Relaxed structures from a DFT study of F at the coincidence interface of Ir(111) with Ta-terminated WC-type TaN(0001)

They can include metastable forms and reference structures, such as a clean host or a free molecule. Learned potentials proposed many of the starting structures, and made any amorphous part.

A periodic cell (FIr96N39Ta52), relaxed in r2SCAN with the first 42 atoms held:
188
Lattice="10.8748 0 0 -5.4374 9.4178 0 -5.4374 3.1393 24.319" pbc="T T T"
N 0.795 2.905 20.418
N 3.692 3.577 20.423
N -1.303 5.081 20.423
N 1.629 5.771 20.401
N -6.347 6.482 20.418
N -0.437 7.926 20.418
N 2.497 8.655 20.423
N -4.267 4.31 20.462
N -3.405 7.219 20.454
N -5.475 9.406 20.454
N -2.546 10.105 20.454
N 0.405 10.814 20.462
N -7.564 11.607 20.462
Ta 5.283 3.018 21.908
Ta -2.583 3.983 21.908
Ta 0.355 4.648 21.879
Ta 3.238 5.229 21.879
Ta -4.751 5.972 21.906
Ta -1.693 6.804 21.905
Ta 1.294 7.435 21.879
Ta -6.691 8.131 21.905
Ta -3.809 8.91 21.89
Ta -0.793 9.563 21.906
Ta -8.689 10.312 21.908
Ta -5.882 11.196 21.906
Ta -3.043 11.796 21.905
Ir 1.629 5.771 24.042
Ir 0.355 3.316 24.122
Ir 3.125 3.526 24.098
Ir -1.063 5.597 24.098
Ir -6.483 5.896 24.122
Ir -5.123 8.137 24.125
Ir 0.139 8.101 24.122
Ir -8.05 8.189 24.098
Ir -2.482 8.158 24.125
Ir -3.821 10.435 24.125
Ir -3.694 5.772 24.177
Ir -6.584 10.38 24.177
Ir -1.148 10.579 24.177
Ir -2.432 3.304 24.312
Ir -5.079 3.487 24.312
Ir -9.352 10.521 24.312
Ir 3.017 1.817 2.124
Ir 5.721 1.839 2.083
Ir 0.273 1.911 2.13
Ir 8.418 1.891 2.087
Ir -1.132 4.229 2.093
Ir 1.64 4.211 2.086
Ir 4.335 4.18 2.093
Ir 7.022 4.203 2.088
Ir -2.513 6.555 2.127
Ir 0.247 6.55 2.084
Ir 2.967 6.587 2.083
Ir 5.64 6.556 2.131
Ir -1.061 8.882 2.132
Ir 1.646 8.939 2.094
Ir 4.351 8.977 2.123
Ir -3.819 8.921 2.196
Ir -1.108 1.104 4.318
Ir 1.612 1.097 4.344
Ir 4.346 1.071 4.319
Ir 7.054 1.081 4.297
Ir 2.964 3.436 4.315
Ir 5.676 3.425 4.296
Ir -2.472 3.45 4.302
Ir 0.253 3.46 4.311
Ir -3.848 5.781 4.319
Ir -1.105 5.794 4.314
Ir 1.61 5.789 4.3
Ir 4.305 5.78 4.313
Ir -5.199 8.14 4.342
Ir -2.455 8.138 4.345
Ir 0.271 8.131 4.317
Ir 2.968 8.142 4.313
Ir -1.12 2.656 6.517
Ir 1.589 2.674 6.542
Ir 4.305 2.679 6.517
Ir 7.036 2.661 6.5
Ir -2.451 5.017 6.515
Ir 5.683 5.017 6.516
Ir 4.311 7.348 6.531
Ir -3.822 7.363 6.524
Ir -1.09 7.373 6.538
Ir -5.204 9.718 6.52
Ir -2.473 9.732 6.529
Ir 0.242 9.729 6.516
Ir 2.949 9.699 6.51
Ir 0.253 5.015 6.553
Ir 2.953 5.019 6.556
Ir 1.599 7.36 6.553
Ir 0.216 1.847 8.742
Ir 8.369 1.839 8.685
Ir 2.934 1.892 8.732
Ir 5.632 1.916 8.707
Ir -1.095 4.202 8.735
Ir 4.33 4.268 8.734
Ir 7.075 4.251 8.688
Ir -2.446 6.604 8.712
Ir 5.711 6.593 8.736
Ir -3.823 8.949 8.7
Ir 1.55 8.941 8.749
Ir 4.299 8.928 8.692
Ir 1.605 4.226 8.791
Ir 0.228 6.577 8.786
Ir 2.942 6.598 8.778
Ir -1.143 8.973 8.758
Ir -2.462 3.37 10.848
Ir -5.231 8.21 10.821
Ir 5.73 3.582 10.913
Ir 1.491 10.554 10.888
Ir -3.741 5.811 10.973
Ir 0.139 8.125 11.047
Ir -6.658 10.454 10.996
Ir -3.874 10.496 11.02
Ir -1.164 10.63 11.006
Ir 0.303 3.378 11.085
Ir 3.042 3.561 11.057
Ir -1.085 5.667 11.096
Ir 4.339 5.932 11.071
Ir -2.504 8.178 11.058
Ir 2.787 8.199 11.091
Ir 1.595 5.8 11.18
Ta -4.83 5.538 13.235
Ta 2.369 2.422 13.293
Ta 5.243 2.875 13.284
Ta -2.535 3.927 13.278
Ta 0.328 4.651 13.334
Ta 3.205 5.19 13.323
Ta -1.728 6.812 13.324
Ta 1.261 7.42 13.322
F -4.914 7.556 13.291
Ta 4.03 8.129 13.285
Ta -3.619 9.093 13.287
Ta -0.768 9.544 13.289
Ta 2.182 10.318 13.292
Ta -5.861 11.12 13.305
N -2.106 2.159 14.748
N 0.789 2.903 14.791
N 3.685 3.534 14.784
N -4.242 4.249 14.778
N -1.294 5.061 14.79
N 1.621 5.753 14.804
N 4.501 6.383 14.791
N -0.417 7.914 14.798
N 2.518 8.628 14.762
N -5.457 9.462 14.772
N -2.529 10.108 14.763
N 0.42 10.781 14.777
N -3.241 7.219 14.865
Ta -4.63 5.995 16.143
Ta 2.474 2.373 16.177
Ta 5.403 3.071 16.172
Ta -2.55 3.821 16.167
Ta 0.377 4.555 16.187
Ta 3.303 5.257 16.181
Ta -1.692 6.726 16.194
Ta 1.233 7.446 16.184
Ta -6.707 8.166 16.158
Ta -3.789 8.891 16.162
Ta -0.848 9.613 16.178
Ta 2.074 10.344 16.17
Ta -5.886 11.084 16.174
N 0.801 2.862 17.608
N 3.733 3.571 17.605
N -4.225 4.303 17.6
N -1.306 5.031 17.614
N 1.638 5.762 17.607
N -6.306 6.483 17.593
N -3.387 7.209 17.608
N -0.448 7.939 17.613
N 2.491 8.665 17.599
N -5.47 9.385 17.601
N -2.539 10.103 17.607
N 0.395 10.824 17.608
N -7.566 11.562 17.606
Ta 5.397 3.098 19.041
Ta -2.559 3.84 19.04
Ta 0.374 4.564 19.026
Ta 3.305 5.276 19.023
Ta -4.652 6.001 19.028
Ta -1.72 6.734 19.04
Ta 1.225 7.457 19.025
Ta -6.725 8.184 19.027
Ta -3.804 8.905 19.035
Ta -0.866 9.621 19.039
Ta -8.81 10.357 19.041
Ta -5.893 11.089 19.038
Ta -2.966 11.794 19.035

A periodic cell (FIr96N39Ta52), relaxed in r2SCAN with the first 42 atoms held:
188
Lattice="10.8748 0 0 -5.4374 9.4178 0 -5.4374 3.1393 24.319" pbc="T T T"
N 0.795 2.905 20.418
N 3.692 3.577 20.423
N -1.303 5.081 20.423
N 1.629 5.771 20.401
N -6.347 6.482 20.418
N -0.437 7.926 20.418
N 2.497 8.655 20.423
N -4.267 4.31 20.462
N -3.405 7.219 20.454
N -5.475 9.406 20.454
N -2.546 10.105 20.454
N 0.405 10.814 20.462
N -7.564 11.607 20.462
Ta 5.283 3.018 21.908
Ta -2.583 3.983 21.908
Ta 0.355 4.648 21.879
Ta 3.238 5.229 21.879
Ta -4.751 5.972 21.906
Ta -1.693 6.804 21.905
Ta 1.294 7.435 21.879
Ta -6.691 8.131 21.905
Ta -3.809 8.91 21.89
Ta -0.793 9.563 21.906
Ta -8.689 10.312 21.908
Ta -5.882 11.196 21.906
Ta -3.043 11.796 21.905
Ir 1.629 5.771 24.042
Ir 0.355 3.316 24.122
Ir 3.125 3.526 24.098
Ir -1.063 5.597 24.098
Ir -6.483 5.896 24.122
Ir -5.123 8.137 24.125
Ir 0.139 8.101 24.122
Ir -8.05 8.189 24.098
Ir -2.482 8.158 24.125
Ir -3.821 10.435 24.125
Ir -3.694 5.772 24.177
Ir -6.584 10.38 24.177
Ir -1.148 10.579 24.177
Ir -2.432 3.304 24.312
Ir -5.079 3.487 24.312
Ir -9.352 10.521 24.312
Ir 3.035 1.795 2.124
Ir 5.743 1.811 2.09
Ir 0.294 1.889 2.133
Ir 8.44 1.866 2.092
Ir -1.109 4.205 2.098
Ir 1.66 4.189 2.083
Ir 4.358 4.153 2.094
Ir 7.046 4.176 2.091
Ir -2.496 6.529 2.125
Ir 0.265 6.524 2.084
Ir 5.663 6.528 2.134
Ir 2.988 6.562 2.086
Ir -1.045 8.856 2.13
Ir 1.667 8.914 2.094
Ir 4.372 8.951 2.128
Ir -3.801 8.896 2.196
Ir 4.374 1.025 4.316
Ir 7.092 1.037 4.305
Ir -1.07 1.063 4.324
Ir 1.645 1.057 4.344
Ir -2.436 3.409 4.306
Ir 0.286 3.42 4.315
Ir 2.997 3.394 4.312
Ir 5.711 3.385 4.305
Ir -3.813 5.741 4.324
Ir 1.641 5.749 4.302
Ir 4.339 5.738 4.317
Ir -1.074 5.754 4.317
Ir -2.426 8.097 4.346
Ir 0.3 8.089 4.312
Ir 3.004 8.1 4.316
Ir -5.165 8.1 4.35
Ir -1.074 2.602 6.526
Ir 1.631 2.622 6.543
Ir 4.348 2.618 6.514
Ir 7.088 2.606 6.497
Ir -2.405 4.965 6.523
Ir 3 4.961 6.548
Ir 5.734 4.955 6.521
Ir -3.779 7.309 6.533
Ir -1.056 7.316 6.545
Ir 1.641 7.298 6.545
Ir 4.36 7.29 6.539
Ir 3.001 9.645 6.515
Ir -5.158 9.663 6.537
Ir -2.438 9.678 6.529
Ir 0.282 9.669 6.513
Ir 0.295 4.961 6.559
Ir 2.983 1.821 8.73
Ir 5.704 1.844 8.679
Ir 8.441 1.762 8.7
Ir 4.389 4.194 8.735
Ir 7.147 4.176 8.698
Ir -2.411 6.538 8.74
Ir 5.772 6.516 8.748
Ir 4.377 8.838 8.721
Ir -3.791 8.873 8.736
Ir 1.602 8.868 8.71
Ir 0.282 1.778 8.76
Ir -1.044 4.137 8.752
Ir 1.665 4.166 8.781
Ir 0.276 6.514 8.79
Ir 3.011 6.525 8.782
Ir -1.096 8.912 8.754
Ir -2.368 3.262 10.912
Ir 5.811 3.426 10.861
Ir 2.912 8.13 10.927
Ir 1.565 10.444 10.86
Ir -3.676 5.695 11.031
Ir 4.403 5.763 10.995
Ir -2.433 8.119 11.035
Ir 0.199 8.074 11.042
Ir -6.553 10.35 10.995
Ir -3.808 10.428 11.023
Ir -1.08 10.547 10.966
Ir 0.385 3.319 11.099
Ir 3.109 3.46 11.08
Ir -1.029 5.592 11.091
Ir -5.118 8.041 11.072
Ir 1.643 5.731 11.154
Ta -6.573 8.486 13.227
Ta -0.511 1.877 13.291
Ta 2.344 2.337 13.297
Ta 5.303 3.011 13.276
Ta -2.619 4.014 13.294
Ta 0.329 4.685 13.329
Ta 3.265 5.016 13.283
Ta -4.791 6.001 13.295
Ta -1.751 6.807 13.288
Ta 1.093 7.516 13.318
Ta -3.765 8.948 13.286
Ta -0.879 9.615 13.297
Ta 2.136 10.393 13.302
F 3.005 6.991 13.421
N -4.275 4.337 14.745
N -3.41 7.242 14.744
N -5.486 9.463 14.744
N -2.15 2.234 14.76
N 0.77 2.917 14.788
N 3.68 3.564 14.78
N -1.327 5.097 14.782
N 1.569 5.72 14.832
N -0.457 7.949 14.77
N 2.437 8.793 14.826
N -2.564 10.125 14.773
N 0.372 10.837 14.759
N 4.656 6.462 14.867
Ta -6.74 8.207 16.146
Ta 2.454 2.391 16.176
Ta 5.38 3.111 16.166
Ta -2.575 3.867 16.171
Ta 0.354 4.582 16.186
Ta 3.298 5.297 16.164
Ta -4.646 6.019 16.18
Ta -1.735 6.757 16.171
Ta 1.214 7.478 16.172
Ta -3.815 8.93 16.165
Ta -0.885 9.643 16.175
Ta 2.04 10.394 16.178
Ta -5.907 11.123 16.173
N 0.788 2.884 17.606
N 3.717 3.593 17.599
N -4.244 4.323 17.611
N -1.321 5.066 17.607
N 1.626 5.784 17.598
N -6.324 6.508 17.599
N -3.401 7.236 17.606
N -0.467 7.954 17.6
N 2.469 8.689 17.598
N -5.485 9.413 17.597
N -2.556 10.121 17.605
N 0.37 10.847 17.608
N -7.578 11.59 17.611
Ta 5.387 3.109 19.041
Ta -2.568 3.853 19.043
Ta 0.367 4.577 19.025
Ta 3.296 5.287 19.018
Ta -4.661 6.014 19.039
Ta -1.727 6.745 19.033
Ta 1.216 7.468 19.019
Ta -6.733 8.197 19.025
Ta -3.813 8.916 19.037
Ta -0.874 9.632 19.038
Ta -8.819 10.369 19.044
Ta -5.902 11.102 19.037
Ta -2.974 11.807 19.034

A slab (FIr96N39Ta52, net moment 1.7 μB), relaxed in r2SCAN with the first 42 atoms held:
188
Lattice="10.8748 0 0 -5.4374 9.4178 0 0 0 34.94" pbc="T T F"
N 0.794 2.904 13.614
N 3.691 3.576 13.62
N -1.304 5.081 13.62
N 1.628 5.771 13.597
N 4.528 6.481 13.614
N -0.437 7.926 13.614
N 2.497 8.654 13.62
N 2.89 0.687 13.651
N 5.841 1.395 13.658
N 8.748 2.189 13.658
N 6.608 4.309 13.658
N -3.405 7.219 13.651
N 5.399 9.405 13.651
Ta 4.644 0.145 15.103
Ta 7.623 0.894 15.105
Ta -0.446 1.777 15.103
Ta 2.394 2.377 15.102
Ta 5.282 3.017 15.105
Ta 8.292 3.983 15.105
Ta 0.354 4.648 15.075
Ta 3.237 5.228 15.075
Ta 6.123 5.971 15.103
Ta -1.693 6.804 15.102
Ta 1.293 7.435 15.075
Ta 4.184 8.131 15.102
Ta -3.809 8.91 15.086
Ir 1.628 5.771 17.238
Ir 1.616 1.017 17.322
Ir 0.355 3.316 17.318
Ir 3.124 3.526 17.295
Ir -1.064 5.597 17.295
Ir 4.391 5.895 17.318
Ir 0.139 8.101 17.318
Ir 5.751 8.137 17.322
Ir -2.483 8.158 17.322
Ir 2.824 8.189 17.295
Ir 9.727 0.962 17.374
Ir 4.289 1.16 17.374
Ir 7.18 5.771 17.374
Ir 6.96 1.103 17.509
Ir 8.442 3.304 17.509
Ir 5.795 3.487 17.509
F 5.394 9.393 5.202
Ta 4.541 0.212 6.511
Ta 7.446 0.949 6.508
Ta -0.475 1.712 6.507
Ta 2.491 2.418 6.506
Ta 5.393 3.113 6.506
Ta 8.331 3.828 6.511
Ta 0.373 4.555 6.501
Ta 3.305 5.303 6.505
Ta 6.242 5.974 6.508
Ta -1.726 6.74 6.505
Ta 1.216 7.466 6.502
Ta 4.104 8.152 6.505
Ta -3.763 8.896 6.508
N 5.394 9.394 7.936
N 2.891 0.686 7.965
N 5.818 1.423 7.972
N 8.744 2.162 7.966
N 0.782 2.88 7.961
N 3.717 3.59 7.968
N 6.643 4.327 7.972
N -1.302 5.047 7.968
N 1.627 5.771 7.962
N 4.543 6.494 7.962
N -3.381 7.224 7.965
N -0.464 7.944 7.967
N 2.464 8.657 7.961
Ta 4.56 0.213 9.364
Ta 7.491 0.941 9.36
Ta -0.463 1.669 9.357
Ta 2.462 2.384 9.356
Ta 5.393 3.112 9.363
Ta 8.319 3.844 9.365
Ta 0.37 4.565 9.353
Ta 3.298 5.284 9.354
Ta 6.225 6.017 9.359
Ta -1.718 6.738 9.359
Ta 1.211 7.459 9.353
Ta 4.138 8.186 9.354
Ta -3.808 8.909 9.359
N 2.885 0.695 10.798
N 5.817 1.421 10.798
N 8.74 2.153 10.799
N 0.791 2.872 10.788
N 3.72 3.588 10.788
N 6.642 4.32 10.798
N -1.307 5.049 10.79
N 1.628 5.77 10.779
N 4.555 6.496 10.788
N -3.396 7.22 10.798
N -0.463 7.943 10.79
N 2.472 8.673 10.789
N 5.394 9.397 10.792
Ta 4.566 0.209 12.233
Ta 7.495 0.944 12.236
Ta -0.461 1.677 12.231
Ta 2.466 2.384 12.226
Ta 5.391 3.104 12.237
Ta 8.312 3.846 12.237
Ta 0.37 4.569 12.213
Ta 3.297 5.282 12.213
Ta 6.218 6.008 12.231
Ta -1.724 6.739 12.227
Ta 1.217 7.461 12.213
Ta 4.142 8.189 12.226
Ta -3.809 8.91 12.233
Ir 0.255 0.256 19.609
Ir 2.976 0.298 19.609
Ir 8.368 0.261 19.648
Ir 1.656 2.65 19.62
Ir 4.361 2.688 19.647
Ir -2.41 4.944 19.648
Ir 0.294 4.964 19.613
Ir 2.991 5.019 19.614
Ir -3.785 7.34 19.609
Ir -1.088 7.306 19.62
Ir 1.596 7.329 19.614
Ir 4.316 7.355 19.619
Ir 5.65 0.263 19.651
Ir -1.05 2.59 19.651
Ir 7.065 2.631 19.712
Ir 5.72 5.042 19.651
Ir 0.287 1.832 21.84
Ir 2.993 1.85 21.842
Ir -1.07 4.181 21.846
Ir 1.643 4.199 21.836
Ir 4.354 4.227 21.846
Ir -2.449 6.548 21.842
Ir 0.26 6.543 21.836
Ir 2.981 6.569 21.836
Ir 5.709 6.577 21.84
Ir -3.809 8.909 21.831
Ir -1.112 8.9 21.84
Ir 1.601 8.902 21.846
Ir 4.341 8.912 21.843
Ir 5.694 1.847 21.861
Ir 8.43 1.834 21.861
Ir 7.073 4.211 21.861
Ir 1.63 1.06 24.075
Ir 4.343 1.055 24.072
Ir 7.063 1.057 24.069
Ir 9.79 1.06 24.072
Ir 0.273 3.415 24.067
Ir 2.988 3.415 24.066
Ir 5.703 3.418 24.069
Ir 8.428 3.415 24.069
Ir -1.092 5.768 24.066
Ir 1.627 5.77 24.057
Ir 4.343 5.775 24.068
Ir 7.061 5.775 24.071
Ir -2.453 8.123 24.076
Ir 0.265 8.12 24.067
Ir 2.985 8.126 24.066
Ir 5.706 8.127 24.075
Ir 0.27 0.276 26.282
Ir 2.987 0.274 26.281
Ir 5.705 0.273 26.278
Ir 8.425 0.276 26.277
Ir -1.089 2.63 26.278
Ir 1.631 2.631 26.279
Ir 4.346 2.629 26.276
Ir 7.065 2.631 26.276
Ir -2.451 4.985 26.276
Ir 0.27 4.984 26.276
Ir 2.986 4.987 26.276
Ir 5.704 4.987 26.278
Ir -3.811 7.34 26.282
Ir -1.092 7.336 26.279
Ir 1.626 7.338 26.276
Ir 4.344 7.342 26.279
Ir 5.706 1.844 28.449
Ir 8.425 1.845 28.448
Ir -1.09 4.198 28.448
Ir 1.631 4.199 28.448
Ir 4.348 4.2 28.448
Ir 7.065 4.2 28.449
Ir 0.267 6.552 28.448
Ir 2.987 6.556 28.448
Ir 1.627 8.909 28.448
Ir 0.27 1.847 28.451
Ir 2.99 1.844 28.452
Ir -2.452 6.553 28.451
Ir 5.704 6.555 28.451
Ir -3.81 8.909 28.454
Ir -1.09 8.907 28.451
Ir 4.347 8.911 28.452

A slab (FIr96N39Ta52, net moment 4 μB), relaxed in r2SCAN with the first 42 atoms held:
188
Lattice="10.8748 0 0 -5.4374 9.4178 0 0 0 34.94" pbc="T T F"
N 0.794 2.904 13.614
N 3.691 3.576 13.62
N -1.304 5.081 13.62
N 1.628 5.771 13.597
N 4.528 6.481 13.614
N -0.437 7.926 13.614
N 2.497 8.654 13.62
N 2.89 0.687 13.651
N 5.841 1.395 13.658
N 8.748 2.189 13.658
N 6.608 4.309 13.658
N -3.405 7.219 13.651
N 5.399 9.405 13.651
Ta 4.644 0.145 15.103
Ta 7.623 0.894 15.105
Ta -0.446 1.777 15.103
Ta 2.394 2.377 15.102
Ta 5.282 3.017 15.105
Ta 8.292 3.983 15.105
Ta 0.354 4.648 15.075
Ta 3.237 5.228 15.075
Ta 6.123 5.971 15.103
Ta -1.693 6.804 15.102
Ta 1.293 7.435 15.075
Ta 4.184 8.131 15.102
Ta -3.809 8.91 15.086
Ir 1.628 5.771 17.238
Ir 1.616 1.017 17.322
Ir 0.355 3.316 17.318
Ir 3.124 3.526 17.295
Ir -1.064 5.597 17.295
Ir 4.391 5.895 17.318
Ir 0.139 8.101 17.318
Ir 5.751 8.137 17.322
Ir -2.483 8.158 17.322
Ir 2.824 8.189 17.295
Ir 9.727 0.962 17.374
Ir 4.289 1.16 17.374
Ir 7.18 5.771 17.374
Ir 6.96 1.103 17.509
Ir 8.442 3.304 17.509
Ir 5.795 3.487 17.509
F 7.078 2.612 5.299
Ta 4.535 0.188 6.513
Ta 7.517 0.79 6.48
Ta -0.428 1.658 6.513
Ta 2.462 2.379 6.516
Ta 5.258 3.166 6.478
Ta 8.412 3.952 6.478
Ta 0.372 4.56 6.507
Ta 3.305 5.286 6.509
Ta 6.218 6.041 6.515
Ta -1.727 6.745 6.517
Ta 1.208 7.458 6.509
Ta 4.15 8.188 6.516
Ta -3.808 8.912 6.514
N 5.802 1.409 7.946
N 8.754 2.145 7.944
N 6.64 4.338 7.949
N 2.879 0.695 7.976
N 0.797 2.871 7.972
N 3.722 3.595 7.967
N -1.304 5.047 7.967
N 1.627 5.769 7.968
N 4.555 6.5 7.974
N -3.393 7.225 7.978
N -0.467 7.94 7.974
N 2.466 8.668 7.969
N 5.399 9.392 7.977
Ta 7.485 0.945 9.344
Ta 5.396 3.11 9.344
Ta 8.316 3.837 9.344
Ta 4.556 0.214 9.361
Ta -0.461 1.667 9.361
Ta 2.465 2.387 9.364
Ta 0.375 4.564 9.357
Ta 3.299 5.288 9.357
Ta 6.227 6.014 9.363
Ta -1.72 6.738 9.365
Ta 1.21 7.458 9.357
Ta 4.14 8.186 9.365
Ta -3.809 8.91 9.37
N 2.886 0.697 10.801
N 5.818 1.423 10.787
N 8.735 2.154 10.786
N 0.792 2.873 10.79
N 3.724 3.589 10.788
N 6.643 4.315 10.788
N -1.309 5.046 10.788
N 1.628 5.77 10.78
N 4.555 6.495 10.791
N -3.395 7.218 10.802
N -0.463 7.943 10.791
N 2.469 8.676 10.788
N 5.393 9.397 10.801
Ta 4.567 0.21 12.232
Ta 7.494 0.945 12.231
Ta -0.463 1.678 12.232
Ta 2.467 2.384 12.229
Ta 5.391 3.104 12.231
Ta 8.312 3.845 12.231
Ta 0.369 4.569 12.214
Ta 3.298 5.281 12.215
Ta 6.218 6.006 12.232
Ta -1.724 6.737 12.229
Ta 1.217 7.462 12.215
Ta 4.142 8.19 12.229
Ta -3.809 8.91 12.238
Ir 0.256 0.257 19.609
Ir 2.977 0.299 19.609
Ir 8.369 0.262 19.647
Ir 1.657 2.651 19.619
Ir 4.362 2.688 19.647
Ir -2.409 4.945 19.648
Ir 0.295 4.965 19.613
Ir 2.992 5.02 19.614
Ir -3.785 7.34 19.609
Ir -1.087 7.307 19.62
Ir 1.597 7.329 19.614
Ir 4.317 7.356 19.619
Ir 5.65 0.263 19.651
Ir -1.049 2.591 19.651
Ir 7.066 2.631 19.712
Ir 5.721 5.043 19.651
Ir 0.289 1.833 21.84
Ir 2.995 1.851 21.842
Ir -1.069 4.182 21.846
Ir 1.645 4.2 21.836
Ir 4.355 4.228 21.846
Ir -2.447 6.549 21.842
Ir 0.261 6.543 21.836
Ir 2.983 6.57 21.836
Ir 5.71 6.578 21.839
Ir -3.808 8.91 21.831
Ir -1.111 8.901 21.84
Ir 1.603 8.902 21.846
Ir 4.342 8.913 21.843
Ir 5.696 1.848 21.861
Ir 8.432 1.835 21.861
Ir 7.074 4.212 21.861
Ir 1.632 1.061 24.075
Ir 4.345 1.056 24.072
Ir 7.065 1.058 24.069
Ir 9.792 1.062 24.072
Ir 0.276 3.416 24.067
Ir 2.99 3.416 24.066
Ir 5.705 3.42 24.069
Ir 8.43 3.416 24.068
Ir -1.09 5.769 24.066
Ir 1.629 5.771 24.057
Ir 4.345 5.776 24.068
Ir 7.063 5.776 24.071
Ir -2.451 8.124 24.076
Ir 0.267 8.121 24.067
Ir 2.988 8.127 24.066
Ir 5.708 8.128 24.075
Ir 0.273 0.278 26.282
Ir 2.989 0.275 26.281
Ir 5.707 0.275 26.278
Ir 8.428 0.277 26.277
Ir -1.086 2.632 26.278
Ir 1.633 2.632 26.279
Ir 4.348 2.631 26.276
Ir 7.067 2.632 26.276
Ir -2.449 4.987 26.276
Ir 0.272 4.985 26.276
Ir 2.989 4.988 26.276
Ir 5.706 4.988 26.278
Ir -3.809 7.341 26.282
Ir -1.09 7.338 26.279
Ir 1.629 7.339 26.276
Ir 4.347 7.343 26.279
Ir 5.708 1.846 28.449
Ir 8.428 1.847 28.448
Ir -1.088 4.2 28.448
Ir 1.633 4.201 28.448
Ir 4.351 4.202 28.448
Ir 7.068 4.202 28.448
Ir 0.27 6.554 28.448
Ir 2.989 6.558 28.448
Ir 1.629 8.911 28.448
Ir 0.273 1.848 28.451
Ir 2.992 1.845 28.452
Ir -2.45 6.555 28.451
Ir 5.707 6.556 28.451
Ir -3.807 8.91 28.453
Ir -1.088 8.909 28.451
Ir 4.349 8.913 28.452
